Relaxed surfaces of Li5InO4 (Pmmn)

Miller indices refer to the conventional cell with roughly a = 6.6 Å, b = 7.0 Å, c = 4.8 Å. A slab's termination, or an adsorbate's site, needn't be the most stable one. Unless it was free, the lattice is the bulk crystal's, which may come from another functional.

A (011) slab (6 In, 30 Li and 24 O atoms), relaxed in r2SCAN:
60
Lattice="6.4972 0 0 0 8.3711 0 0 0 26.095" pbc="T T F"
O 4.873 2.496 7.131
Li 3.608 1.263 7.306
Li 6.138 1.263 7.306
Li 3.373 6.3 8.045
Li 6.373 6.3 8.045
O 3.332 8.212 8.322
O 6.414 8.212 8.322
In 4.873 3.557 8.836
O 1.624 5.717 9.038
O 4.873 5.666 8.954
In 1.624 7.778 9.312
Li 4.873 7.83 9.313
Li 1.624 3.82 9.427
O 0.004 3.26 10.072
O 3.244 3.26 10.072
Li 3.322 5.328 10.249
Li 6.424 5.328 10.249
Li 3.27 1.412 10.385
Li 6.476 1.412 10.385
O 1.624 0.335 11.148
O 4.873 0.367 11.112
Li 3.254 7.698 11.762
Li 6.492 7.698 11.762
Li 3.372 3.586 11.895
Li 6.374 3.586 11.895
O 3.326 5.859 12.098
O 6.42 5.859 12.098
Li 1.624 1.155 13.007
In 4.873 1.179 13.035
O 1.624 3.225 13.02
O 4.873 3.247 13.075
In 1.624 5.294 13.06
Li 4.873 5.318 13.088
O 0.077 0.614 13.997
O 3.171 0.614 13.997
Li 0.123 2.887 14.2
Li 3.125 2.887 14.2
Li 0.005 7.146 14.334
Li 3.244 7.146 14.334
O 4.873 6.138 14.947
O 1.624 6.106 14.983
Li 0.022 5.061 15.71
Li 3.227 5.061 15.71
Li 0.073 1.145 15.846
Li 3.175 1.145 15.846
O 3.253 3.213 16.023
O 6.493 3.213 16.023
Li 4.873 2.653 16.668
Li 1.624 7.014 16.782
In 4.873 7.066 16.783
O 1.624 0.807 17.141
O 4.873 0.756 17.057
In 1.624 2.916 17.259
O 0.083 6.632 17.773
O 3.166 6.632 17.773
Li 0.124 0.173 18.05
Li 3.125 0.173 18.05
Li 0.359 5.21 18.789
Li 2.889 5.21 18.789
O 1.624 3.977 18.964

A (011) slab (6 In, 30 Li and 24 O atoms), relaxed in r2SCAN:
60
Lattice="6.4972 0 0 0 8.3711 0 0 0 26.1808" pbc="T T F"
O 4.873 2.945 7.454
Li 1.624 0.237 7.555
In 4.873 1.012 7.703
O 0 8.302 8.14
O 3.248 8.302 8.14
Li 0.063 6.45 8.418
Li 3.186 6.45 8.418
Li 3.768 3.739 8.667
Li 5.978 3.739 8.667
O 4.873 5.476 9.125
O 1.624 5.776 9.274
Li 0.046 0.353 9.959
Li 3.203 0.353 9.959
Li 0.373 4.922 10.28
Li 2.875 4.922 10.28
O 3.324 3.113 10.412
O 6.421 3.113 10.412
In 4.873 6.48 10.933
O 4.873 0.197 11.03
Li 1.624 6.677 11.088
O 1.624 0.241 11.15
In 1.624 2.308 11.16
Li 4.873 2.304 11.19
O 0.061 5.946 11.973
O 3.187 5.946 11.973
Li 0.004 8.244 12.346
Li 3.245 8.244 12.346
Li 3.369 4.016 12.35
Li 6.377 4.016 12.35
O 4.873 3.036 13.083
O 1.624 3.054 13.098
Li 0.12 2.075 13.83
Li 3.129 2.075 13.83
Li 3.252 6.218 13.835
Li 6.494 6.218 13.835
O 3.31 0.145 14.208
O 6.436 0.145 14.208
Li 1.624 3.786 14.991
In 4.873 3.782 15.021
O 4.873 5.85 15.031
Li 4.873 7.784 15.092
O 1.624 5.893 15.151
In 1.624 7.982 15.248
O 0.076 2.977 15.769
O 3.173 2.977 15.769
Li 3.622 1.168 15.901
Li 6.124 1.168 15.901
Li 3.295 5.738 16.222
Li 6.451 5.738 16.222
O 4.873 0.315 16.907
O 1.624 0.615 17.056
Li 0.519 2.352 17.514
Li 2.729 2.352 17.514
Li 3.311 8.012 17.763
Li 6.435 8.012 17.763
O 0 6.16 18.041
O 3.249 6.16 18.041
In 1.624 5.079 18.478
Li 4.873 5.853 18.626
O 1.624 3.145 18.727

A (010) slab (4 In, 20 Li and 16 O atoms), relaxed in r2SCAN:
40
Lattice="4.7214 0 0 0 6.4972 0 0 0 28.1804" pbc="T T F"
O 0.444 1.624 7.255
Li 1.52 0.254 7.607
Li 1.52 2.994 7.607
In 3.831 1.624 8.764
O 2.606 3.263 9.037
O 2.606 6.483 9.037
Li 3.44 4.873 9.242
Li 1.226 0.132 10.31
Li 1.226 3.116 10.31
O 0.05 1.624 10.648
O 0.006 4.873 10.619
Li 3.583 0.064 11.017
Li 3.583 3.184 11.017
O 2.223 0.075 12.351
Li 1.118 1.624 12.394
O 2.223 3.173 12.351
In 1.111 4.873 12.358
Li 3.567 3.293 13.66
Li 3.567 6.453 13.66
O 0.024 1.624 14.089
O 4.697 4.873 14.091
Li 1.154 0.044 14.52
Li 1.154 3.205 14.52
In 3.611 1.624 15.822
O 2.498 3.324 15.83
Li 3.604 4.873 15.786
O 2.498 6.422 15.83
Li 1.138 3.313 17.164
Li 1.138 6.433 17.164
O 4.671 4.873 17.532
O 4.715 1.624 17.561
Li 3.495 3.381 17.87
Li 3.495 6.365 17.87
Li 1.282 1.624 18.938
O 2.115 0.014 19.144
O 2.115 3.234 19.144
In 0.89 4.873 19.417
Li 3.201 3.503 20.574
Li 3.201 6.243 20.574
O 4.278 4.873 20.925

A (110) slab (6 In, 30 Li and 24 O atoms), relaxed in r2SCAN:
60
Lattice="4.7214 0 0 0 9.4867 0 0 0 28.5428" pbc="T T F"
Li 3.518 8.925 7.614
Li 1.453 2.252 7.783
Li 3.567 6.17 7.823
O 2.359 0.652 8.228
O 2.339 5.11 8.533
O 4.487 7.686 8.458
O 0.11 3.073 8.613
In 1.106 6.423 9.424
In 3.67 1.669 9.467
Li 3.665 4.297 9.539
Li 1.235 9.186 9.451
Li 1.298 3.834 9.89
Li 3.694 8.414 10.226
O 2.1 7.647 10.744
O 0.022 0.447 10.76
O 2.618 2.805 10.829
O 0.005 5.286 10.79
Li 3.369 6.38 11.546
Li 1.23 1.777 11.594
Li 3.63 3.964 11.978
Li 1.117 8.743 11.973
Li 1.079 6.278 12.14
Li 3.556 1.519 12.169
O 2.467 5.203 12.889
O 2.238 0.429 12.951
O 0.011 7.551 13.127
O 4.705 2.772 13.157
Li 1.086 4.276 13.791
Li 3.622 9.009 13.86
In 3.58 6.242 14.244
In 1.141 1.483 14.299
Li 1.1 8.203 14.683
Li 3.636 3.45 14.751
O 4.711 0.174 15.415
O 0.016 4.953 15.386
O 2.484 7.296 15.591
O 2.254 2.522 15.654
Li 3.642 1.448 16.403
Li 1.165 6.206 16.374
Li 1.092 3.761 16.565
Li 3.604 8.469 16.57
Li 3.491 5.948 16.949
Li 1.352 1.345 16.997
O 2.104 4.92 17.714
O 2.622 0.078 17.798
O 4.717 2.439 17.753
O 4.7 7.278 17.782
Li 1.027 8.798 18.317
Li 3.424 3.891 18.652
Li 1.056 3.429 19.004
In 3.616 1.303 19.118
In 1.052 6.056 19.076
Li 3.486 8.026 19.092
O 4.611 4.652 19.93
O 2.382 2.616 20.01
O 0.234 0.039 20.084
O 2.362 7.073 20.315
Li 1.155 1.556 20.72
Li 3.269 5.474 20.759
Li 1.204 8.287 20.929

A (101) slab (6 In, 30 Li and 24 O atoms), relaxed in r2SCAN:
60
Lattice="6.9126 0 0 0 8.0315 0 0 0 25.7056" pbc="T T F"
O 5.184 4.707 7.368
Li 5.184 6.562 7.57
Li 0.019 5.134 7.808
Li 3.437 5.134 7.808
Li 3.755 0.819 8.18
Li 6.614 0.819 8.18
O 3.503 6.942 8.193
O 6.866 6.942 8.193
O 1.728 1.518 8.836
In 1.728 7.518 9.018
O 5.184 1.582 9.056
In 5.184 3.613 9.072
Li 0.461 2.277 10.017
Li 2.995 2.277 10.017
O 0.016 4.218 10.021
O 3.44 4.218 10.021
Li 3.831 6.145 10.078
Li 6.538 6.145 10.078
Li 5.184 0.942 10.929
Li 1.728 4.869 10.881
O 1.728 6.779 10.913
O 5.184 7.067 11.043
O 3.464 1.585 11.836
O 6.905 1.585 11.836
Li 3.876 3.635 11.858
Li 6.493 3.635 11.858
Li 0.406 7.682 11.897
Li 3.05 7.682 11.897
O 1.728 4.269 12.699
In 1.728 2.241 12.752
O 5.184 4.352 13.006
In 5.184 6.381 12.953
Li 3.862 0.939 13.809
Li 6.507 0.939 13.809
Li 0.42 4.987 13.848
Li 3.037 4.987 13.848
O 0.008 7.037 13.869
O 3.449 7.037 13.869
O 1.728 1.555 14.663
O 5.184 1.843 14.792
Li 5.184 3.752 14.825
Li 1.728 7.679 14.777
Li 0.374 2.477 15.628
Li 3.082 2.477 15.628
O 3.473 4.404 15.685
O 6.896 4.404 15.685
Li 3.918 6.345 15.689
Li 6.451 6.345 15.689
In 1.728 5.009 16.634
O 1.728 7.04 16.65
In 5.184 1.103 16.688
O 5.184 7.104 16.87
O 0.047 1.68 17.513
O 3.41 1.68 17.513
Li 0.298 7.803 17.525
Li 3.158 7.803 17.525
Li 3.476 3.488 17.898
Li 6.893 3.488 17.898
Li 1.728 2.059 18.136
O 1.728 3.915 18.337
